Relaxed point defects in Zr2GaAu (Amm2)

Each is one defect in a periodic cell, named by the atoms that it adds and removes. Nearby atoms may have rearranged, and its site needn't be the most stable one. Unless it was free, the lattice is the bulk crystal's, which may come from another functional.

One Ga vacancy (Au12Ga11Zr24), relaxed in r2SCAN:
47
Lattice="0 -10.5767 0 8.3422 5.2884 5.3825 16.6843 0 21.5301" pbc="T T T"
Ga 4.117 -7.232 4.491
Ga 4.117 -3.345 4.491
Ga 4.123 0 4.479
Au 6.226 -7.224 6.178
Au 6.226 -3.353 6.178
Au 6.201 0 6.204
Zr 8.342 -5.288 6.931
Zr 8.342 -1.767 7.143
Zr 8.342 1.767 7.143
Zr 10.532 0 9.11
Zr 10.121 -3.65 9.187
Zr 10.121 3.65 9.187
Ga 8.342 -8.928 9.976
Ga 8.342 -1.648 9.976
Au 10.347 -5.288 11.559
Au 10.473 -1.653 11.584
Au 10.473 1.653 11.584
Zr 12.714 0 12.439
Zr 12.431 -7.038 12.476
Zr 12.431 -3.539 12.476
Zr 14.495 -5.288 14.492
Zr 14.906 -1.638 14.569
Zr 14.906 1.638 14.569
Ga 12.561 0 15.244
Ga 12.567 -7.232 15.256
Ga 12.567 -3.345 15.256
Au 14.68 0 16.942
Au 14.553 -6.941 16.966
Au 14.553 -3.636 16.966
Zr 16.684 -1.779 17.828
Zr 16.684 1.779 17.828
Zr 16.684 -5.288 17.931
Zr 18.703 -3.558 19.854
Zr 18.703 3.558 19.854
Zr 18.856 0 19.98
Ga 16.684 -8.843 20.646
Ga 16.684 -1.734 20.646
Ga 16.684 -5.288 20.773
Au 18.8 -8.641 22.326
Au 18.8 -1.936 22.326
Au 18.825 -5.288 22.352
Zr 20.937 -3.539 23.241
Zr 20.655 0 23.204
Zr 20.937 3.539 23.241
Zr 23.007 -1.73 25.236
Zr 23.007 1.73 25.236
Zr 22.855 -5.288 25.362
